Relaxed structures from a DFT study of these cases:
- methoxo(methyl)bis(methylcyclopentadienyl)hafnium adsorbed on a full inhibitor layer of trimethoxy(propyl)silane (bound by Si(nPr)(OMe)3 → SiC6H15O3* + ½ H2; 1.9 per nm²) on bare Ru(0001)
- the reaction Hf(MeCp)2Me(OMe) → C14H19HfO* + H* (by C-H scission; Hf(MeCp)2Me(OMe) = methoxo(methyl)bis(methylcyclopentadienyl)hafnium) at a full inhibitor layer of trimethoxy(propyl)silane (bound by Si(nPr)(OMe)3 → SiC6H15O3* + ½ H2; 1.9 per nm²) on bare Ru(0001)
- the reaction [C6H15O3Si]* + Hf(MeCp)2Me(OMe) → Me* + [C6H15O3Si]Hf(MeCp)2(OMe)* (Hf(MeCp)2Me(OMe) = methoxo(methyl)bis(methylcyclopentadienyl)hafnium) at a full inhibitor layer of trimethoxy(propyl)silane (bound by Si(nPr)(OMe)3 → SiC6H15O3* + ½ H2; 1.9 per nm²) on bare Ru(0001)
- the reaction Hf(MeCp)2Me(OMe) → Hf(MeCp)2(OMe)* + Me* (Hf(MeCp)2Me(OMe) = methoxo(methyl)bis(methylcyclopentadienyl)hafnium) at a full inhibitor layer of trimethoxy(propyl)silane (bound by Si(nPr)(OMe)3 → SiC6H15O3* + ½ H2; 1.9 per nm²) on bare Ru(0001)
- methoxo(methyl)bis(methylcyclopentadienyl)hafnium adsorbed on a full inhibitor layer of trimethoxy(propyl)silane (bound by Si(nPr)(OMe)3 → SiC6H15O3* + ½ H2; 1.9 per nm²), less one molecule per cell, on bare Ru(0001)
- the reaction Hf(MeCp)2Me(OMe) → C14H19HfO* + H* (by C-H scission; Hf(MeCp)2Me(OMe) = methoxo(methyl)bis(methylcyclopentadienyl)hafnium) at a full inhibitor layer of trimethoxy(propyl)silane (bound by Si(nPr)(OMe)3 → SiC6H15O3* + ½ H2; 1.9 per nm²), less one molecule per cell, on bare Ru(0001)

They can include metastable forms and reference structures, such as a clean host or a free molecule. Learned potentials proposed many of the starting structures, and made any amorphous part.

A slab (C32H65HfO10Ru100Si3), relaxed in r2SCAN+rVV10 with the first 50 atoms held:
211
Lattice="13.485 0 0 -6.7425 11.6784 0 0 0 30" pbc="T T F"
Ru 0 1.557 6
Ru 2.697 1.557 6
Ru 5.394 1.557 6
Ru 8.091 1.557 6
Ru 10.788 1.557 6
Ru -1.349 3.893 6
Ru 1.348 3.893 6
Ru 4.045 3.893 6
Ru 6.742 3.893 6
Ru 9.439 3.893 6
Ru -2.697 6.229 6
Ru 0 6.229 6
Ru 2.697 6.229 6
Ru 5.394 6.229 6
Ru 8.091 6.229 6
Ru -4.046 8.564 6
Ru -1.349 8.564 6
Ru 1.348 8.564 6
Ru 4.045 8.564 6
Ru 6.742 8.564 6
Ru -5.394 10.9 6
Ru -2.697 10.9 6
Ru 0 10.9 6
Ru 2.697 10.9 6
Ru 5.394 10.9 6
Ru 1.348 0.779 8.126
Ru 4.045 0.779 8.126
Ru 6.742 0.779 8.126
Ru 9.439 0.779 8.126
Ru 12.136 0.779 8.126
Ru 0 3.114 8.126
Ru 2.697 3.114 8.126
Ru 5.394 3.114 8.126
Ru 8.091 3.114 8.126
Ru 10.788 3.114 8.126
Ru -1.349 5.45 8.126
Ru 1.348 5.45 8.126
Ru 4.045 5.45 8.126
Ru 6.742 5.45 8.126
Ru 9.439 5.45 8.126
Ru -2.697 7.786 8.126
Ru 0 7.786 8.126
Ru 2.697 7.786 8.126
Ru 5.394 7.786 8.126
Ru 8.091 7.786 8.126
Ru -4.046 10.121 8.126
Ru -1.349 10.121 8.126
Ru 1.348 10.121 8.126
Ru 4.045 10.121 8.126
Ru 6.742 10.121 8.126
Ru 2.691 1.557 10.247
Ru 5.399 1.554 10.25
Ru 4.043 3.893 10.249
Ru -2.696 6.225 10.241
Ru 5.39 6.227 10.241
Ru -1.348 8.572 10.245
Ru 4.043 8.565 10.25
Ru 0 1.553 10.251
Ru 8.089 1.554 10.257
Ru 10.79 1.558 10.253
Ru -1.346 3.892 10.25
Ru 1.345 3.897 10.263
Ru 6.739 3.891 10.257
Ru 9.441 3.897 10.252
Ru -0.002 6.225 10.251
Ru 2.696 6.228 10.255
Ru 8.09 6.241 10.256
Ru -4.056 8.567 10.27
Ru 1.346 8.56 10.255
Ru 6.75 8.563 10.257
Ru -5.391 10.895 10.27
Ru -2.695 10.9 10.251
Ru 0.002 10.906 10.254
Ru 2.691 10.901 10.263
Ru 5.392 10.906 10.25
Ru 1.355 0.791 12.283
Ru 4.018 0.8 12.281
Ru 9.474 0.797 12.344
Ru 12.139 0.779 12.271
Ru -0.003 3.085 12.342
Ru 2.725 3.094 12.283
Ru 5.358 3.128 12.305
Ru 8.107 3.142 12.287
Ru 10.769 3.12 12.279
Ru 4.057 5.446 12.29
Ru 6.73 5.42 12.297
Ru 9.424 5.423 12.284
Ru -1.382 5.467 12.35
Ru 1.374 5.467 12.34
Ru -2.686 7.793 12.285
Ru -0.006 7.803 12.273
Ru 2.728 7.787 12.282
Ru 5.347 7.781 12.282
Ru -1.348 10.11 12.274
Ru 1.347 10.084 12.341
Ru 4.054 10.111 12.274
Ru 6.703 10.137 12.342
Ru 6.722 0.805 12.357
Ru 8.071 7.75 12.374
Ru -4.02 10.135 12.351
H -2.498 7.596 14.42
C 6.536 0.781 14.524
C -1.551 5.635 14.513
H 6.687 5.761 14.49
O 9.484 0.743 14.619
H 5.391 2.637 14.624
O -0.052 3.161 14.627
O 1.303 5.533 14.62
H 5.795 7.268 14.619
C 7.954 7.525 14.56
O 1.363 10.116 14.606
O 6.693 10.131 14.627
H 5.755 0.02 14.662
H 7.892 3.24 14.712
H -0.758 7.65 14.658
O -4.114 10.041 14.659
H 3.31 0.305 14.815
H -2.462 5.087 14.796
H 4.741 10.723 14.769
H 3.172 6.3 14.936
H 8.852 6.973 14.872
H 2.903 8.759 14.85
H 0.449 1.208 15.004
H 1.818 2.338 15.048
C 6.703 6.759 14.992
C -1.658 7.088 14.961
Si 8.072 0.024 15.113
H 11.388 1.357 15.057
H 10.158 2.629 15.136
Si -0.084 4.762 15.116
C 6.129 2.074 15.236
H 3.034 4.558 15.242
Si 7.997 9.237 15.15
C 0.767 2.205 15.325
H 1.283 8.187 15.305
C 1.962 9.04 15.338
C 10.366 1.579 15.372
C 2.532 5.522 15.362
C 5.497 10.257 15.408
C -3.551 11.095 15.449
C 7.277 3.001 15.596
H 5.138 9.276 15.73
H -2.569 10.778 15.812
H 6.913 3.954 15.982
H 5.586 1.826 16.159
H 5.696 10.88 16.282
H -4.206 11.329 16.291
H 10.235 1.388 16.439
H 0.652 2.326 16.404
H 7.932 2.554 16.351
H 2.321 5.708 16.415
H 2.148 9.345 16.371
C 6.527 6.503 16.49
C -1.905 7.326 16.45
H -2.074 8.389 16.65
H 5.645 5.878 16.672
O 0.123 4.714 16.754
H -2.786 6.774 16.79
O 7.862 9.506 16.777
O 1.528 11.648 16.754
H 7.396 5.987 16.909
H -1.05 6.996 17.045
H 6.396 7.438 17.04
H 4.641 3.764 17.093
H -0.13 10.403 17.063
H -1.885 4.387 17.231
H 3.838 1.22 17.274
C -0.877 4.226 17.63
H 8.811 7.837 17.586
C 0.455 11.187 17.562
C 3.848 3.397 17.727
H 6.527 0.333 17.825
C 3.411 2.055 17.811
H -0.742 3.154 17.815
C -4.848 8.897 17.789
H -3.875 9.391 17.889
H 6.989 3.703 18.333
H 0.711 0.643 18.401
H 0.868 10.774 18.483
C 3.054 4.163 18.615
H -0.795 4.751 18.583
C 2.351 1.978 18.746
H 8.102 8.988 18.736
H -2.317 10.989 18.724
H 3.126 5.226 18.785
H -4.599 11.533 19.035
C 1.55 0.766 19.095
H 8.218 1.529 19.206
C 2.142 3.287 19.243
C 6.659 3.761 19.361
H 5.448 5.633 19.397
C -2.01 11.118 19.773
C 5.856 4.787 19.928
H -1.098 10.527 19.927
Hf 4.488 2.66 20.004
H 1.411 3.561 19.988
H 1.136 0.839 20.102
O 4.951 0.775 20.082
C 7.929 1.678 20.247
C 7.027 2.858 20.389
H -2.795 10.692 20.408
H 7.444 0.767 20.602
H 8.841 1.824 20.83
C 5.672 4.484 21.289
C 6.384 3.286 21.569
H 2.447 1.96 21.835
C 3.274 2.676 21.902
H 5.085 5.048 21.997
H 2.835 3.644 22.163
H 6.427 2.787 22.525
H 3.9 2.369 22.747

A slab (C32H65HfO10Ru100Si3), relaxed in r2SCAN+rVV10 with the first 50 atoms held:
211
Lattice="13.485 0 0 -6.7425 11.6784 0 0 0 30" pbc="T T F"
Ru 0 1.557 6
Ru 2.697 1.557 6
Ru 5.394 1.557 6
Ru 8.091 1.557 6
Ru 10.788 1.557 6
Ru -1.349 3.893 6
Ru 1.348 3.893 6
Ru 4.045 3.893 6
Ru 6.742 3.893 6
Ru 9.439 3.893 6
Ru -2.697 6.229 6
Ru 0 6.229 6
Ru 2.697 6.229 6
Ru 5.394 6.229 6
Ru 8.091 6.229 6
Ru -4.046 8.564 6
Ru -1.349 8.564 6
Ru 1.348 8.564 6
Ru 4.045 8.564 6
Ru 6.742 8.564 6
Ru -5.394 10.9 6
Ru -2.697 10.9 6
Ru 0 10.9 6
Ru 2.697 10.9 6
Ru 5.394 10.9 6
Ru 1.348 0.779 8.126
Ru 4.045 0.779 8.126
Ru 6.742 0.779 8.126
Ru 9.439 0.779 8.126
Ru 12.136 0.779 8.126
Ru 0 3.114 8.126
Ru 2.697 3.114 8.126
Ru 5.394 3.114 8.126
Ru 8.091 3.114 8.126
Ru 10.788 3.114 8.126
Ru -1.349 5.45 8.126
Ru 1.348 5.45 8.126
Ru 4.045 5.45 8.126
Ru 6.742 5.45 8.126
Ru 9.439 5.45 8.126
Ru -2.697 7.786 8.126
Ru 0 7.786 8.126
Ru 2.697 7.786 8.126
Ru 5.394 7.786 8.126
Ru 8.091 7.786 8.126
Ru -4.046 10.121 8.126
Ru -1.349 10.121 8.126
Ru 1.348 10.121 8.126
Ru 4.045 10.121 8.126
Ru 6.742 10.121 8.126
Ru 2.69 1.557 10.246
Ru -1.346 3.893 10.249
Ru 4.043 3.893 10.25
Ru -2.695 6.224 10.242
Ru 5.389 6.228 10.24
Ru -1.348 8.572 10.244
Ru -2.694 10.901 10.249
Ru 5.391 10.906 10.249
Ru 0.001 1.553 10.25
Ru 5.4 1.555 10.25
Ru 8.089 1.554 10.257
Ru 10.79 1.559 10.253
Ru 1.345 3.898 10.261
Ru 6.739 3.89 10.258
Ru 9.441 3.897 10.252
Ru -0.002 6.224 10.252
Ru 2.695 6.228 10.255
Ru 8.09 6.241 10.254
Ru -4.056 8.567 10.267
Ru 1.346 8.559 10.255
Ru 4.043 8.564 10.251
Ru 6.75 8.563 10.256
Ru -5.391 10.896 10.268
Ru 0.003 10.908 10.253
Ru 2.692 10.9 10.262
Ru 1.357 0.791 12.282
Ru 4.018 0.801 12.28
Ru 9.473 0.797 12.346
Ru 12.137 0.779 12.269
Ru -0.004 3.086 12.34
Ru 2.724 3.093 12.283
Ru 5.357 3.129 12.305
Ru 8.107 3.144 12.288
Ru 10.77 3.12 12.278
Ru 4.057 5.446 12.289
Ru 6.731 5.419 12.295
Ru 9.423 5.423 12.284
Ru 1.375 5.467 12.344
Ru -2.686 7.794 12.283
Ru -0.007 7.803 12.273
Ru 2.727 7.785 12.283
Ru 5.347 7.782 12.282
Ru -4.018 10.134 12.347
Ru -1.346 10.11 12.272
Ru 1.345 10.086 12.341
Ru 4.054 10.113 12.273
Ru 6.703 10.139 12.341
Ru 6.724 0.804 12.36
Ru -1.381 5.466 12.354
Ru 8.073 7.752 12.369
H -2.467 7.6 14.436
C 6.541 0.784 14.529
C -1.538 5.632 14.519
H 6.653 5.79 14.473
O 9.485 0.738 14.629
H 5.403 2.641 14.616
O -0.064 3.141 14.626
O 1.313 5.509 14.632
H 5.778 7.312 14.567
C 7.942 7.537 14.552
H -0.723 7.64 14.639
O -4.107 10.042 14.639
O 1.366 10.111 14.606
O 6.701 10.15 14.63
H 5.758 0.026 14.666
H 7.898 3.241 14.726
H 3.357 0.287 14.819
H -2.452 5.095 14.815
H 2.923 8.767 14.827
H 4.746 10.734 14.776
H 0.48 1.188 14.926
H 8.828 6.969 14.872
H 3.171 6.286 14.994
C 6.674 6.794 14.964
C -1.622 7.088 14.965
Si 8.073 0.019 15.118
H 11.391 1.357 15.051
H 1.815 2.351 15.073
Si -0.079 4.742 15.119
Si 8.003 9.249 15.142
C 6.133 2.078 15.239
H 10.156 2.621 15.163
H 3.059 4.529 15.2
C 0.76 2.176 15.306
H 1.317 8.179 15.305
C 1.987 9.04 15.329
C 10.371 1.57 15.382
C 2.543 5.476 15.376
C 5.502 10.262 15.411
C -3.486 11.06 15.43
C 7.279 3.004 15.608
H 5.144 9.277 15.717
H -2.493 10.714 15.731
H 6.913 3.959 15.989
H 5.578 1.832 16.157
H 5.697 10.875 16.293
H -4.093 11.272 16.313
H 10.256 1.365 16.448
H 0.604 2.238 16.384
H 7.928 2.561 16.368
H 2.333 5.6 16.439
H 2.187 9.346 16.358
C 6.462 6.556 16.459
C -1.834 7.335 16.457
H 5.567 5.949 16.627
H -1.977 8.402 16.654
O 0.129 4.667 16.756
H -2.72 6.805 16.815
O 7.895 9.514 16.771
O 1.515 11.632 16.762
H 7.319 6.031 16.889
H 4.83 3.845 17.039
H -0.973 6.992 17.037
H 6.338 7.496 17.001
H 3.55 1.505 17.116
H -1.253 3.169 17.221
H 0.072 10.175 17.181
H 6.336 0.172 17.542
H 8.76 7.778 17.535
C 0.431 11.147 17.544
C -0.857 4.116 17.61
C 4.052 3.579 17.736
H -1.695 4.806 17.744
C 3.359 2.348 17.765
C -4.838 8.841 17.762
H -3.84 9.277 17.859
H -2.893 11.211 18.338
H 1.509 0.46 18.446
H 6.756 4.467 18.38
H -0.397 3.927 18.581
H 0.773 11.027 18.573
C 3.5 4.402 18.748
H 8.127 8.942 18.717
H 7.612 1.959 18.771
C 2.393 2.385 18.794
H 3.803 5.412 18.981
H 0.409 1.65 19.143
C 1.441 1.289 19.153
C 6.757 3.941 19.321
H -1.657 10.332 19.259
C -2.431 11.108 19.329
C 2.49 3.662 19.403
C 7.212 2.618 19.53
O 4.854 0.631 19.761
Hf 4.726 2.565 19.893
H -3.202 10.75 20.021
H 1.631 0.89 20.153
H 1.894 4.006 20.235
C 6.29 4.441 20.556
H 5.861 5.417 20.73
H 7.224 0.162 20.901
C 7.045 2.295 20.901
C 6.465 3.424 21.525
C 7.419 1.009 21.559
H 8.481 0.999 21.82
H 2.672 2.095 21.809
C 3.665 2.552 21.883
H 3.527 3.544 22.326
H 6.85 0.856 22.477
H 4.239 1.956 22.601
H 6.198 3.493 22.568

A slab (C32H65HfO10Ru100Si3), relaxed in r2SCAN+rVV10 with the first 50 atoms held:
211
Lattice="13.485 0 0 -6.7425 11.6784 0 0 0 30" pbc="T T F"
Ru 0 1.557 6
Ru 2.697 1.557 6
Ru 5.394 1.557 6
Ru 8.091 1.557 6
Ru 10.788 1.557 6
Ru -1.349 3.893 6
Ru 1.348 3.893 6
Ru 4.045 3.893 6
Ru 6.742 3.893 6
Ru 9.439 3.893 6
Ru -2.697 6.229 6
Ru 0 6.229 6
Ru 2.697 6.229 6
Ru 5.394 6.229 6
Ru 8.091 6.229 6
Ru -4.046 8.564 6
Ru -1.349 8.564 6
Ru 1.348 8.564 6
Ru 4.045 8.564 6
Ru 6.742 8.564 6
Ru -5.394 10.9 6
Ru -2.697 10.9 6
Ru 0 10.9 6
Ru 2.697 10.9 6
Ru 5.394 10.9 6
Ru 1.348 0.779 8.126
Ru 4.045 0.779 8.126
Ru 6.742 0.779 8.126
Ru 9.439 0.779 8.126
Ru 12.136 0.779 8.126
Ru 0 3.114 8.126
Ru 2.697 3.114 8.126
Ru 5.394 3.114 8.126
Ru 8.091 3.114 8.126
Ru 10.788 3.114 8.126
Ru -1.349 5.45 8.126
Ru 1.348 5.45 8.126
Ru 4.045 5.45 8.126
Ru 6.742 5.45 8.126
Ru 9.439 5.45 8.126
Ru -2.697 7.786 8.126
Ru 0 7.786 8.126
Ru 2.697 7.786 8.126
Ru 5.394 7.786 8.126
Ru 8.091 7.786 8.126
Ru -4.046 10.121 8.126
Ru -1.349 10.121 8.126
Ru 1.348 10.121 8.126
Ru 4.045 10.121 8.126
Ru 6.742 10.121 8.126
Ru 0 1.553 10.249
Ru 2.69 1.556 10.244
Ru 5.4 1.554 10.243
Ru 4.044 3.892 10.244
Ru -2.692 6.227 10.243
Ru 5.392 6.227 10.243
Ru 8.089 6.241 10.247
Ru -1.35 8.57 10.246
Ru -2.695 10.899 10.249
Ru 5.393 10.904 10.25
Ru 8.09 1.554 10.25
Ru 10.792 1.554 10.251
Ru -1.344 3.894 10.252
Ru 1.347 3.897 10.26
Ru 6.737 3.892 10.256
Ru 9.443 3.897 10.258
Ru -0.001 6.22 10.26
Ru 2.698 6.23 10.252
Ru -4.054 8.567 10.262
Ru 1.348 8.56 10.263
Ru 4.042 8.564 10.254
Ru 6.749 8.565 10.255
Ru -5.391 10.895 10.269
Ru 0.005 10.905 10.251
Ru 2.692 10.898 10.267
Ru 1.356 0.793 12.281
Ru 4.016 0.797 12.271
Ru 6.718 0.797 12.339
Ru 9.467 0.784 12.339
Ru 12.134 0.782 12.269
Ru 0.002 3.086 12.339
Ru 2.724 3.09 12.275
Ru 5.36 3.122 12.298
Ru 8.095 3.133 12.305
Ru 10.786 3.113 12.3
Ru 4.059 5.443 12.283
Ru 6.721 5.428 12.29
Ru 9.434 5.44 12.306
Ru 1.395 5.457 12.34
Ru -2.694 7.79 12.278
Ru -0.011 7.797 12.284
Ru 2.73 7.787 12.282
Ru 5.351 7.784 12.288
Ru -4.017 10.13 12.346
Ru -1.348 10.11 12.27
Ru 1.352 10.085 12.349
Ru 4.055 10.113 12.278
Ru 6.705 10.139 12.342
Ru -1.359 5.473 12.37
Ru 8.078 7.75 12.36
H 9.461 3.903 13.397
H 6.601 5.816 14.448
H -0.496 7.69 14.442
C 6.443 0.718 14.49
H 5.19 2.506 14.501
C -1.369 5.695 14.547
H 5.759 7.371 14.49
C 7.928 7.54 14.535
O 9.422 0.741 14.608
O -0.038 3.142 14.613
O 1.45 5.448 14.611
H -2.253 7.676 14.562
O -4.088 10.036 14.643
O 1.322 10.124 14.62
O 6.722 10.158 14.625
H -1.02 11.571 14.596
H 3.354 0.292 14.79
H 0.411 1.155 14.827
H 7.648 3.186 14.76
H 4.8 10.83 14.798
H 11.28 1.542 14.901
H -2.298 5.228 14.901
H 3.323 6.217 14.909
C 6.63 6.829 14.922
H 8.795 6.953 14.869
C -1.341 7.167 14.948
H 3.036 9.026 15.037
Si 8.003 0.039 15.121
Si 0.045 4.731 15.142
H 1.5 8.147 15.132
Si 8.015 9.247 15.138
C 5.908 1.978 15.172
H 3.201 4.465 15.174
C 0.657 2.101 15.322
H 1.738 2.254 15.264
C 2.696 5.424 15.328
C 10.309 1.543 15.402
H 9.945 2.572 15.449
C 1.993 9.094 15.36
C 5.557 10.366 15.436
C -3.5 11.085 15.427
C 6.983 2.954 15.605
H 5.178 9.415 15.817
H -2.516 10.754 15.766
H 5.296 1.703 16.045
H 6.567 3.898 15.955
H 8.943 4.443 16.293
H 5.806 11.021 16.272
H -4.129 11.323 16.286
H 10.387 1.123 16.405
H 0.333 2.08 16.364
H 7.585 2.549 16.42
H 2.508 5.593 16.389
C 6.345 6.614 16.41
C -1.221 7.493 16.439
H 1.934 9.309 16.429
H 5.405 6.069 16.544
H -1.261 8.575 16.6
O 8.203 0.038 16.755
O 0.336 4.614 16.754
H -0.277 7.124 16.848
O 7.923 9.496 16.767
H 7.14 6.025 16.88
H 6.265 7.568 16.939
H -2.03 7.026 17.003
H 9.609 5.981 17.069
H -1.413 3.555 17.235
C 9.36 4.933 17.161
H -0.479 11.11 17.258
H 4.89 3.573 17.359
H -3.64 9.009 17.422
C -0.638 4.177 17.695
C -4.693 8.878 17.7
C 0.384 11.636 17.681
H 8.584 7.806 17.779
H 6.812 0.961 17.987
H 8.952 2.134 17.991
H -1.134 5.035 18.151
C 5.069 3.654 18.439
C 9.579 4.264 18.361
H -0.137 3.602 18.476
H 0.726 11.092 18.563
C 9.346 2.871 18.673
O 6.433 3.635 18.713
H -4.855 9.343 18.673
H 4.589 4.581 18.784
H 4.559 2.813 18.928
H 5.847 6.509 19.348
C 10.051 4.854 19.593
H -3.153 5.891 19.703
C 9.751 2.626 19.999
Hf 7.71 4.126 20.115
H 8.301 7.247 20.127
C 6.336 6.21 20.264
H 9.71 1.675 20.507
C 10.188 3.844 20.571
C 7.645 6.575 20.658
H 7.267 1.429 20.788
H 4.866 4.833 21.21
C 5.823 5.33 21.239
C 7.141 2.343 21.38
H 10.542 3.974 21.582
H 6.084 2.4 21.665
C 7.939 5.946 21.898
H -3.448 6.366 22.132
C 6.811 5.168 22.241
H 7.714 2.208 22.304
C 9.152 6.171 22.739
H 6.723 4.548 23.12
H 9.36 5.312 23.38
H 9.007 7.037 23.39

A slab (C32H65HfO10Ru100Si3), relaxed in r2SCAN+rVV10 with the first 50 atoms held:
211
Lattice="13.485 0 0 -6.7425 11.6784 0 0 0 30" pbc="T T F"
Ru 0 1.557 6
Ru 2.697 1.557 6
Ru 5.394 1.557 6
Ru 8.091 1.557 6
Ru 10.788 1.557 6
Ru -1.349 3.893 6
Ru 1.348 3.893 6
Ru 4.045 3.893 6
Ru 6.742 3.893 6
Ru 9.439 3.893 6
Ru -2.697 6.229 6
Ru 0 6.229 6
Ru 2.697 6.229 6
Ru 5.394 6.229 6
Ru 8.091 6.229 6
Ru -4.046 8.564 6
Ru -1.349 8.564 6
Ru 1.348 8.564 6
Ru 4.045 8.564 6
Ru 6.742 8.564 6
Ru -5.394 10.9 6
Ru -2.697 10.9 6
Ru 0 10.9 6
Ru 2.697 10.9 6
Ru 5.394 10.9 6
Ru 1.348 0.779 8.126
Ru 4.045 0.779 8.126
Ru 6.742 0.779 8.126
Ru 9.439 0.779 8.126
Ru 12.136 0.779 8.126
Ru 0 3.114 8.126
Ru 2.697 3.114 8.126
Ru 5.394 3.114 8.126
Ru 8.091 3.114 8.126
Ru 10.788 3.114 8.126
Ru -1.349 5.45 8.126
Ru 1.348 5.45 8.126
Ru 4.045 5.45 8.126
Ru 6.742 5.45 8.126
Ru 9.439 5.45 8.126
Ru -2.697 7.786 8.126
Ru 0 7.786 8.126
Ru 2.697 7.786 8.126
Ru 5.394 7.786 8.126
Ru 8.091 7.786 8.126
Ru -4.046 10.121 8.126
Ru -1.349 10.121 8.126
Ru 1.348 10.121 8.126
Ru 4.045 10.121 8.126
Ru 6.742 10.121 8.126
Ru 8.09 1.546 10.247
Ru 0 1.551 10.248
Ru 2.689 1.556 10.246
Ru 5.401 1.554 10.249
Ru -1.347 3.893 10.248
Ru 4.041 3.892 10.243
Ru -2.69 6.228 10.236
Ru 5.387 6.23 10.241
Ru 5.392 10.904 10.248
Ru 10.789 1.555 10.251
Ru 1.346 3.897 10.26
Ru 6.739 3.892 10.261
Ru 9.441 3.897 10.255
Ru -0.001 6.225 10.252
Ru 2.697 6.227 10.255
Ru 8.092 6.242 10.257
Ru -4.055 8.566 10.27
Ru -1.348 8.572 10.251
Ru 1.345 8.558 10.255
Ru 4.043 8.563 10.251
Ru 6.75 8.562 10.257
Ru -5.39 10.894 10.27
Ru -2.696 10.899 10.252
Ru 0.006 10.91 10.261
Ru 2.692 10.901 10.264
Ru 1.355 0.792 12.28
Ru 4.017 0.804 12.277
Ru 9.468 0.797 12.343
Ru 12.132 0.778 12.266
Ru -0.003 3.086 12.334
Ru 2.727 3.096 12.279
Ru 5.35 3.125 12.295
Ru 8.099 3.119 12.297
Ru 10.784 3.106 12.275
Ru 4.056 5.439 12.288
Ru 6.713 5.424 12.309
Ru 9.44 5.428 12.296
Ru -1.376 5.464 12.347
Ru 1.378 5.463 12.344
Ru -2.691 7.788 12.291
Ru -0.009 7.798 12.274
Ru 2.728 7.782 12.282
Ru 5.347 7.785 12.286
Ru -1.34 10.107 12.28
Ru 1.358 10.076 12.341
Ru 4.056 10.111 12.273
Ru 6.704 10.139 12.339
Ru 6.713 0.8 12.363
Ru 8.065 7.763 12.374
Ru -4.023 10.133 12.352
H 8.139 4.644 13.374
H -2.51 7.559 14.426
C 6.449 0.589 14.514
C -1.541 5.608 14.509
H 6.545 5.88 14.463
O 9.422 0.778 14.616
O -0.078 3.14 14.594
O 1.324 5.484 14.626
C 7.907 7.578 14.56
O -4.119 10.066 14.642
O 1.447 10.09 14.582
O 6.692 10.189 14.608
H -0.937 11.369 14.562
H 5.74 7.425 14.667
H -0.775 7.631 14.694
H 3.393 0.295 14.78
H 4.962 2.151 14.785
H -2.445 5.046 14.787
H 4.786 10.917 14.757
H 0.377 1.163 14.878
H 7.208 3.299 14.916
H 8.787 7 14.874
H 2.956 8.707 14.862
H 11.2 1.704 15.034
H 3.208 6.212 14.957
C 6.632 6.855 14.995
C -1.672 7.054 14.975
H 1.745 2.272 15.118
Si -0.076 4.732 15.118
Si 1.307 11.662 15.123
H 9.768 2.75 15.163
Si 7.984 9.289 15.154
C 5.803 1.705 15.345
C 0.674 2.132 15.292
H 3.03 4.475 15.28
H 1.316 8.162 15.282
C 2.009 9.005 15.328
C 10.161 1.749 15.369
C 2.548 5.452 15.383
C 5.519 10.422 15.401
C -3.508 11.103 15.426
C 6.741 2.819 15.783
H 5.105 9.478 15.763
H -2.547 10.742 15.797
H 5.772 11.06 16.25
H 5.363 1.262 16.25
H 6.198 3.586 16.341
H -4.149 11.378 16.265
H 10.085 1.52 16.434
H 0.464 2.178 16.361
H 7.53 2.439 16.437
H 2.33 5.654 16.432
H 2.176 9.311 16.363
C 6.495 6.536 16.485
C -1.948 7.259 16.463
O 0.138 4.659 16.747
H 5.589 5.951 16.669
H -2.128 8.314 16.687
H 7.348 5.942 16.827
H -2.829 6.69 16.774
O 7.853 9.575 16.771
O 1.53 11.624 16.751
H 3.628 2.192 16.958
H -1.1 6.923 17.064
H 6.444 7.443 17.09
H -1.845 4.153 17.181
H -0.2 10.508 17.159
C -0.847 4.163 17.636
H 8.785 7.903 17.594
C 0.493 11.21 17.639
C 3.098 2.531 17.835
C -4.848 8.968 17.786
H -3.873 9.454 17.87
H 6.669 0.393 17.996
H -0.59 3.149 17.954
H 3.996 4.53 18.213
H 1.77 0.804 18.331
H -2.544 11.445 18.271
C 3.288 3.763 18.491
H -0.878 4.803 18.521
H 0.952 10.706 18.492
C 2.126 1.798 18.565
H 7.919 2.214 18.747
H 7.308 3.878 18.719
H 8.112 9.084 18.736
O 5.923 2.428 19.155
C 7.222 2.911 19.23
C -2.501 11.521 19.364
C 2.449 3.783 19.631
C 1.704 2.573 19.666
H -1.578 11.028 19.689
H -3.335 10.933 19.764
Hf 4.225 2.014 20.013
H -0.328 2.646 20.343
H 7.547 3.05 20.269
H 2.366 4.597 20.336
C 0.631 2.209 20.639
H 0.493 1.128 20.69
H 0.847 2.571 21.645
H 6.755 1.671 21.895
H 6.629 4.487 21.942
C 5.693 1.795 22.042
C 4.749 0.762 22.149
C 5.566 4.343 22.068
H -1.786 11.384 22.094
C 5.017 3.069 22.17
H 4.942 5.22 22.167
C 3.465 1.34 22.306
C 3.617 2.743 22.303
H 2.538 0.796 22.41
H 2.835 3.47 22.448
